Relaxed point defects in Be2N6Mg3Mo2 (P-3m1)

Each is one defect in a periodic cell, named by the atoms that it adds and removes. Nearby atoms may have rearranged, and its site needn't be the most stable one. Unless it was free, the lattice is the bulk crystal's, which may come from another functional.

Mo in place of one Be atom (Be17Mg27Mo19N54, charge +1, atomic moments summing to 0.9 μB), loosely relaxed in r2SCAN:
117
Lattice="8.7523 0 0 4.3761 7.5797 0 0 0 15.586" pbc="T T T"
Be 4.425 0.846 0.664
Be 7.257 0.842 0.661
Mo 1.487 0.98 0.728
Be 2.958 3.39 0.665
Be 5.839 3.37 0.664
Be 8.714 3.391 0.668
Be 4.368 5.855 0.65
Be 7.3 5.851 0.654
Be 10.212 5.893 0.651
N 5.837 1.684 1.133
N 4.378 4.204 1.133
N 7.29 4.205 1.13
N 10.208 4.17 1.137
N 8.741 6.733 1.138
N 11.668 6.728 1.135
N 5.824 6.558 1.155
N 3.114 1.766 1.314
N 8.571 1.755 1.288
Mg 7.251 2.547 2.605
Mg 4.43 2.553 2.614
Mg 5.833 5.034 2.573
Mg 2.924 5.055 2.553
Mg 8.746 5.054 2.553
Mg 13.074 7.533 2.635
Mg 10.214 7.577 2.556
Mg 10.212 2.635 2.708
Mg 7.358 7.532 2.652
N 1.464 0.846 3.876
N 4.4 0.843 3.912
N 7.283 0.843 3.909
N 2.936 3.394 3.916
N 5.841 3.382 3.912
N 8.74 3.393 3.914
N 4.375 5.887 3.905
N 7.302 5.885 3.904
N 10.215 5.896 3.891
Mo 2.924 1.686 5.19
Mo 5.838 1.682 5.199
Mo 8.752 1.686 5.188
Mo 4.374 4.217 5.198
Mo 7.3 4.22 5.198
Mo 10.212 4.223 5.2
Mo 5.837 6.736 5.187
Mo 8.759 6.733 5.194
Mo 11.665 6.735 5.192
N 1.463 0.845 6.463
N 4.381 0.842 6.473
N 7.299 0.843 6.472
N 2.92 3.372 6.476
N 5.84 3.375 6.474
N 8.756 3.372 6.474
N 4.38 5.902 6.472
N 7.297 5.902 6.473
N 10.215 5.9 6.476
Mg 0.001 0 7.797
Mg 2.919 0.001 7.797
Mg 5.837 0 7.803
Mg 1.459 2.525 7.799
Mg 4.378 2.526 7.799
Mg 7.294 2.527 7.798
Mg 2.919 5.053 7.802
Mg 5.836 5.054 7.799
Mg 8.753 5.053 7.802
N 2.917 1.68 9.122
N 5.835 1.682 9.125
N 8.748 1.68 9.122
N 4.374 4.208 9.124
N 7.292 4.207 9.124
N 10.209 4.208 9.126
N 5.834 6.734 9.119
N 8.751 6.734 9.127
N 11.667 6.732 9.126
Mo 1.457 0.841 10.401
Mo 4.38 0.842 10.405
Mo 7.293 0.836 10.406
Mo 2.919 3.367 10.404
Mo 5.835 3.369 10.405
Mo 8.752 3.367 10.403
Mo 4.379 5.894 10.403
Mo 7.292 5.89 10.402
Mo 10.21 5.893 10.408
N 2.926 1.681 11.69
N 5.834 1.676 11.698
N 8.739 1.682 11.689
N 4.373 4.212 11.696
N 7.294 4.211 11.697
N 10.209 4.218 11.698
N 5.833 6.72 11.68
N 8.756 6.73 11.698
N 11.66 6.728 11.699
Mg 10.209 2.553 12.941
Mg 4.408 2.543 12.987
Mg 7.267 2.542 12.99
Mg 5.836 5.045 13.013
Mg 2.917 5.054 13.034
Mg 8.755 5.055 13.034
Mg 4.366 7.543 12.97
Mg 7.303 7.542 12.968
Mg 10.211 7.575 13.035
N 1.459 0.816 14.22
N 7.3 0.849 14.443
N 4.374 0.853 14.446
N 2.926 3.366 14.437
N 5.839 3.371 14.437
N 8.752 3.367 14.436
N 4.373 5.886 14.435
N 7.301 5.889 14.439
N 10.212 5.893 14.459
Be 2.947 1.715 14.682
Be 8.714 1.715 14.703
Be 5.833 1.702 14.913
Be 4.388 4.199 14.907
Be 7.279 4.201 14.908
Be 10.207 4.192 14.918
Be 5.832 6.679 14.858
Be 8.738 6.73 14.92
Be 11.675 6.729 14.918

One Mg vacancy (Be38Mg56Mo38N114, charge -2), relaxed in r2SCAN:
246
Lattice="10.211 7.5797 0 -1.4587 12.6328 0 2.9174 0 15.586" pbc="T T T"
Be 0 3.368 0.651
Be 2.9 3.357 0.675
Be 1.458 5.898 0.668
Be 4.374 5.892 0.669
Be 7.295 5.895 0.651
Be -0.001 8.443 0.675
Be 2.921 8.422 0.669
Be 5.855 8.412 0.676
Be 8.839 8.372 0.725
Be 1.459 10.95 0.651
Be 4.383 10.946 0.671
Be 7.312 10.938 0.677
Be -0.084 13.426 0.724
Be 2.9 13.465 0.677
Be 5.835 13.475 0.674
Be 8.752 13.481 0.671
Be 4.372 15.997 0.671
Be 7.294 16.022 0.677
Be 8.753 18.628 0.724
N 1.456 4.219 1.133
N 4.37 4.205 1.141
N -0.001 6.745 1.141
N 2.917 6.737 1.139
N 5.829 6.731 1.134
N 8.711 6.713 1.076
N 1.467 9.262 1.133
N 4.383 9.261 1.141
N 7.308 9.256 1.148
N 10.211 9.312 1.076
N 0.041 11.767 1.076
N 2.925 11.784 1.135
N 5.841 11.788 1.143
N 8.753 11.8 1.135
N 1.444 14.308 1.147
N 4.371 14.312 1.143
N 7.292 14.323 1.143
N 5.826 16.839 1.135
N 8.752 16.86 1.148
Mg 1.405 2.443 2.542
Mg -0.001 5.039 2.54
Mg 2.909 5.04 2.544
Mg 5.847 5.059 2.54
Mg 1.452 7.593 2.544
Mg 4.391 7.578 2.544
Mg 7.393 7.574 2.542
Mg 8.806 10.023 2.542
Mg 2.906 10.113 2.54
Mg 5.853 10.095 2.549
Mg -0.045 10.194 2.542
Mg 1.36 12.628 2.542
Mg 4.363 12.632 2.546
Mg 7.301 12.621 2.546
Mg 2.899 15.149 2.549
Mg 5.841 15.171 2.547
Mg 8.752 15.18 2.549
Mg 7.339 17.774 2.543
N 1.485 0.857 3.936
N 2.911 3.364 3.883
N 1.457 5.897 3.879
N 4.376 5.893 3.879
N 7.298 5.898 3.878
N -0.001 8.43 3.883
N 2.919 8.422 3.879
N 5.843 8.418 3.883
N 8.727 8.437 3.936
N 4.377 10.946 3.88
N 7.3 10.943 3.885
N 10.211 10.943 3.878
N 1.454 10.951 3.878
N 2.91 13.472 3.884
N 5.835 13.475 3.88
N 8.754 13.477 3.88
N 4.374 16.002 3.88
N 7.294 16.009 3.884
N 8.752 18.498 3.936
Mo 2.919 1.685 5.192
Mo 1.46 4.208 5.17
Mo 4.376 4.21 5.172
Mo 2.918 6.737 5.168
Mo 5.838 6.739 5.17
Mo 8.762 6.743 5.169
Mo 1.456 9.264 5.17
Mo 4.377 9.263 5.172
Mo 7.292 9.264 5.192
Mo 10.212 9.253 5.169
Mo -0.009 11.795 5.168
Mo 2.916 11.792 5.171
Mo 5.834 11.79 5.173
Mo 8.753 11.787 5.172
Mo 4.377 14.318 5.172
Mo 7.295 14.316 5.173
Mo 10.211 14.317 5.172
Mo 5.838 16.845 5.171
Mo 8.753 16.841 5.192
N 1.459 0.842 6.479
N 2.919 3.377 6.472
N 1.459 5.896 6.463
N 4.376 5.896 6.463
N 7.293 5.895 6.464
N 2.917 8.421 6.463
N 5.827 8.418 6.472
N 8.753 8.422 6.48
N 1.459 10.948 6.464
N 4.375 10.947 6.465
N 10.212 10.949 6.465
N 7.292 10.956 6.472
N 2.926 13.472 6.471
N 5.835 13.475 6.465
N 8.753 13.474 6.466
N 4.377 16.003 6.464
N 7.287 15.996 6.473
N 10.217 15.996 6.472
N 8.752 18.528 6.48
Mg 1.457 2.526 7.793
Mg 4.377 2.527 7.794
Mg 2.917 5.054 7.794
Mg 5.836 5.054 7.792
Mg 1.459 7.579 7.794
Mg 4.376 7.578 7.794
Mg 7.295 7.578 7.794
Mg 10.211 7.579 7.797
Mg 2.916 10.106 7.792
Mg 5.835 10.106 7.795
Mg 8.755 10.106 7.794
Mg 1.458 12.631 7.792
Mg 4.377 12.632 7.794
Mg 7.294 12.633 7.796
Mg 10.212 12.631 7.793
Mg 5.834 15.159 7.795
Mg 8.753 15.159 7.796
Mg 7.293 17.687 7.794
Mg 10.212 17.687 7.793
N 2.918 1.685 9.136
N 1.458 4.212 9.139
N 4.377 4.212 9.137
N 7.294 4.21 9.14
N 2.918 6.737 9.138
N 5.835 6.737 9.139
N 8.751 6.736 9.141
N 1.459 9.263 9.137
N 4.377 9.263 9.138
N 7.294 9.264 9.14
N 10.21 9.265 9.14
N 2.918 11.789 9.136
N 5.836 11.79 9.139
N 8.753 11.79 9.141
N 4.378 14.317 9.138
N 7.295 14.316 9.141
N 10.211 14.316 9.14
N 8.752 16.842 9.139
N 10.211 19.369 9.138
Mo 2.917 3.369 10.428
Mo 5.835 3.369 10.429
Mo 1.458 5.896 10.43
Mo 4.377 5.895 10.429
Mo 7.293 5.895 10.431
Mo 2.917 8.422 10.428
Mo 5.836 8.421 10.43
Mo 8.752 8.421 10.43
Mo 11.669 8.422 10.427
Mo 1.458 10.948 10.427
Mo 4.376 10.948 10.428
Mo 7.295 10.948 10.431
Mo 10.211 10.948 10.431
Mo 2.918 13.474 10.427
Mo 5.835 13.474 10.43
Mo 8.753 13.474 10.432
Mo 7.293 16 10.431
Mo 10.21 16.001 10.429
Mo 8.752 18.528 10.429
N 2.918 1.684 11.712
N 4.377 4.211 11.718
N 7.292 4.208 11.721
N 2.917 6.74 11.72
N 5.835 6.737 11.721
N 8.752 6.737 11.72
N 1.459 9.264 11.717
N 4.377 9.262 11.718
N 7.297 9.264 11.722
N 10.212 9.264 11.719
N 2.918 11.79 11.712
N 5.837 11.79 11.719
N 8.755 11.789 11.723
N 11.669 11.792 11.719
N 4.377 14.316 11.717
N 7.293 14.316 11.723
N 10.212 14.319 11.723
N 8.752 16.841 11.719
N 10.212 19.37 11.713
Mg 4.372 2.522 13.066
Mg 8.749 5.049 13.063
Mg 2.917 5.058 13.062
Mg 5.833 5.051 13.065
Mg 4.376 7.582 13.065
Mg 7.297 7.578 13.066
Mg 10.218 7.578 13.067
Mg 2.916 10.112 13.066
Mg 5.841 10.104 13.063
Mg 8.764 10.101 13.075
Mg 11.674 10.103 13.067
Mg 1.459 12.632 13.075
Mg 4.372 12.63 13.066
Mg 7.295 12.63 13.068
Mg 10.213 12.635 13.068
Mg 5.825 15.152 13.074
Mg 8.749 15.159 13.068
Mg 11.668 15.171 13.074
Mg 10.212 17.69 13.067
N 2.917 3.393 14.43
N 10.191 5.882 14.431
N 11.674 8.42 14.434
N 4.399 10.936 14.43
N 1.459 10.951 14.434
N 2.915 13.473 14.434
N 5.828 3.365 14.461
N 4.376 5.904 14.457
N 7.286 5.89 14.458
N 2.919 8.43 14.462
N 5.844 8.418 14.458
N 8.759 8.417 14.462
N 7.306 10.945 14.46
N 10.219 10.948 14.463
N 5.832 13.469 14.463
N 8.753 13.475 14.464
N 11.667 13.487 14.46
N 7.285 15.993 14.46
N 10.208 16.008 14.463
Be 2.917 1.696 14.941
Be 4.372 4.216 14.937
Be 7.283 4.202 14.946
Be 5.834 6.737 14.941
Be 8.749 6.731 14.938
Be 11.659 6.73 14.941
Be 2.916 6.75 14.946
Be 4.383 9.264 14.938
Be 7.306 9.258 14.946
Be 2.928 11.784 14.941
Be 5.841 11.784 14.939
Be 8.763 11.785 14.949
Be 11.672 11.798 14.939
Be 7.284 14.31 14.948
Be 10.21 14.328 14.948
Be 8.744 16.841 14.939
Be 10.247 9.243 14.96
Be 4.341 14.295 14.96
Be 11.668 16.884 14.96

One Be vacancy (Be37Mg57Mo38N114, charge -2), relaxed in r2SCAN:
246
Lattice="10.211 7.5797 0 -1.4587 12.6328 0 2.9174 0 15.586" pbc="T T T"
Be 1.461 5.886 0.649
Be 7.301 5.901 0.65
Be 4.367 10.951 0.649
Be -0.044 3.354 0.651
Be 2.963 3.355 0.652
Be 4.385 5.899 0.652
Be 0 8.412 0.651
Be 2.917 8.412 0.652
Be 5.827 8.427 0.652
Be 8.74 8.468 0.653
Be 1.424 10.916 0.652
Be 7.285 10.953 0.651
Be 2.928 13.521 0.651
Be 5.841 13.478 0.651
Be 8.747 13.479 0.651
Be 4.385 16.006 0.651
Be 7.293 15.995 0.651
Be 8.786 18.496 0.652
N 1.459 4.216 1.128
N 4.404 4.242 1.126
N 0 6.729 1.126
N 2.923 6.731 1.126
N 5.836 6.746 1.126
N 8.746 6.735 1.129
N 1.471 9.223 1.127
N 4.367 9.261 1.126
N 7.252 9.272 1.127
N 2.921 11.786 1.128
N 5.827 11.793 1.126
N 8.725 11.822 1.126
N 4.416 14.324 1.126
N 7.293 14.317 1.125
N 5.84 16.847 1.126
N 8.738 16.805 1.127
N 10.084 9.336 1.164
N -0.001 11.645 1.164
N 1.584 14.389 1.164
Mg 1.458 2.442 2.377
Mg 10.283 7.621 2.378
Mg 1.385 12.674 2.377
Mg 0.007 5.034 2.518
Mg 2.913 5.033 2.518
Mg 5.84 5.059 2.521
Mg 1.461 7.571 2.521
Mg 4.376 7.579 2.525
Mg 7.312 7.585 2.519
Mg -0.001 10.096 2.528
Mg 2.902 10.119 2.518
Mg 5.826 10.108 2.521
Mg 8.744 10.111 2.528
Mg 4.355 12.636 2.517
Mg 7.289 12.634 2.522
Mg 2.925 15.164 2.528
Mg 5.838 15.161 2.522
Mg 8.752 15.154 2.523
Mg 7.306 17.701 2.518
N 1.458 0.842 3.854
N 2.914 3.369 3.867
N 1.459 5.894 3.866
N 4.375 5.895 3.866
N 7.293 5.896 3.866
N -0.001 8.418 3.867
N 2.916 8.422 3.866
N 5.835 8.421 3.866
N 8.752 8.419 3.868
N 1.46 10.95 3.867
N 4.374 10.947 3.865
N 7.29 10.95 3.867
N 10.214 10.949 3.868
N 2.916 13.471 3.867
N 5.833 13.474 3.866
N 8.752 13.474 3.867
N 4.378 16.003 3.867
N 7.293 16.002 3.867
N 8.749 18.53 3.868
Mo 2.916 1.683 5.143
Mo 10.213 9.263 5.143
Mo 0 11.792 5.143
Mo 1.46 4.205 5.151
Mo 4.375 4.21 5.158
Mo 2.919 6.737 5.157
Mo 5.835 6.738 5.157
Mo 8.757 6.741 5.151
Mo 1.459 9.265 5.158
Mo 4.376 9.263 5.156
Mo 7.294 9.263 5.158
Mo 2.912 11.792 5.151
Mo 5.833 11.791 5.156
Mo 8.754 11.789 5.158
Mo 4.375 14.316 5.158
Mo 7.293 14.317 5.157
Mo 10.211 14.315 5.157
Mo 5.836 16.844 5.157
Mo 8.753 16.845 5.158
N 1.458 0.842 6.438
N 2.917 3.367 6.446
N 1.459 5.893 6.449
N 7.294 5.896 6.449
N 8.754 8.422 6.447
N 1.456 10.949 6.446
N 4.373 10.948 6.448
N 10.211 10.946 6.447
N 2.915 13.475 6.446
N 8.753 18.529 6.447
N 4.376 5.896 6.451
N 2.917 8.421 6.451
N 5.834 8.421 6.451
N 7.292 10.949 6.451
N 5.835 13.474 6.451
N 8.752 13.475 6.451
N 4.376 16.002 6.45
N 7.293 16.001 6.451
N 10.21 16 6.451
Mg 1.458 2.524 7.779
Mg 4.375 2.525 7.782
Mg 2.916 5.051 7.784
Mg 5.835 5.052 7.785
Mg 1.458 7.578 7.785
Mg 4.376 7.579 7.786
Mg 7.295 7.58 7.784
Mg 10.212 7.58 7.779
Mg 2.916 10.106 7.783
Mg 5.834 10.106 7.785
Mg 8.753 10.106 7.783
Mg 1.457 12.633 7.778
Mg 4.374 12.632 7.783
Mg 7.293 12.632 7.786
Mg 10.211 12.631 7.785
Mg 5.834 15.159 7.786
Mg 8.752 15.159 7.787
Mg 7.294 17.687 7.784
Mg 10.21 17.687 7.783
N 2.916 1.684 9.119
N 1.458 4.21 9.123
N 4.376 4.211 9.122
N 7.294 4.211 9.124
N 2.917 6.738 9.125
N 5.834 6.737 9.124
N 8.752 6.737 9.123
N 1.458 9.263 9.123
N 4.376 9.263 9.124
N 7.294 9.263 9.123
N 10.21 9.263 9.123
N 2.917 11.789 9.119
N 5.835 11.79 9.123
N 8.753 11.79 9.125
N 4.377 14.316 9.12
N 7.294 14.317 9.125
N 10.211 14.316 9.125
N 8.751 16.843 9.125
N 10.21 19.369 9.122
Mo 2.915 3.367 10.415
Mo 5.833 3.366 10.415
Mo 1.459 5.894 10.417
Mo 4.374 5.894 10.417
Mo 7.292 5.894 10.417
Mo 2.917 8.425 10.419
Mo 5.834 8.421 10.417
Mo 8.753 8.42 10.417
Mo 11.67 8.422 10.414
Mo 1.459 10.948 10.415
Mo 4.374 10.948 10.415
Mo 7.293 10.947 10.416
Mo 10.212 10.946 10.419
Mo 2.916 13.474 10.413
Mo 5.833 13.474 10.415
Mo 8.751 13.475 10.417
Mo 7.29 15.999 10.419
Mo 10.21 16.003 10.417
Mo 8.752 18.528 10.416
N 2.914 1.686 11.695
N 4.376 4.207 11.706
N 7.291 4.206 11.709
N 2.918 6.737 11.708
N 5.833 6.736 11.708
N 8.753 6.737 11.707
N 1.461 9.268 11.709
N 4.374 9.267 11.709
N 7.293 9.264 11.707
N 10.216 9.263 11.709
N 2.917 11.786 11.695
N 5.832 11.791 11.706
N 8.752 11.79 11.708
N 11.672 11.785 11.709
N 4.379 14.318 11.695
N 7.288 14.316 11.709
N 10.211 14.317 11.707
N 8.752 16.844 11.708
N 10.214 19.371 11.705
Mg 4.376 2.507 13.08
Mg 2.924 5.045 13.06
Mg 5.828 5.044 13.06
Mg 8.747 5.047 13.052
Mg 4.374 7.586 13.052
Mg 7.293 7.579 13.05
Mg 10.222 7.578 13.059
Mg 2.917 10.148 13.099
Mg 5.831 10.116 13.06
Mg 8.759 10.104 13.052
Mg 11.707 10.085 13.099
Mg 1.475 12.641 13.078
Mg 4.36 12.641 13.08
Mg 7.283 12.63 13.06
Mg 10.215 12.627 13.05
Mg 5.797 15.137 13.099
Mg 8.745 15.158 13.05
Mg 11.672 15.166 13.05
Mg 10.214 17.695 13.06
N 2.917 13.474 14.344
N 4.377 5.906 14.446
N 7.295 5.9 14.442
N 10.202 5.891 14.446
N 2.916 8.422 14.447
N 5.839 8.418 14.442
N 8.748 8.42 14.442
N 7.303 10.942 14.446
N 10.212 10.949 14.447
N 8.759 13.472 14.441
N 11.669 13.482 14.441
N 7.293 16 14.447
N 10.205 15.997 14.441
N 2.922 3.384 14.456
N 5.83 3.383 14.456
N 11.661 8.411 14.457
N 1.444 10.945 14.456
N 4.391 10.944 14.456
N 5.845 13.462 14.456
Be 4.376 4.199 14.943
Be 7.289 4.214 14.929
Be 2.919 6.737 14.925
Be 5.835 6.735 14.924
Be 8.753 6.738 14.924
Be 11.678 6.742 14.943
Be 4.381 9.265 14.929
Be 7.291 9.264 14.924
Be 10.209 9.258 14.929
Be 5.825 11.795 14.943
Be 8.751 11.788 14.925
Be 11.674 11.795 14.929
Be 7.295 14.31 14.929
Be 10.21 14.316 14.92
Be 8.75 16.845 14.925
Be 11.663 16.845 14.929
Be 3.051 1.601 15.062
Be 2.916 11.947 15.062
Be 4.236 14.237 15.064
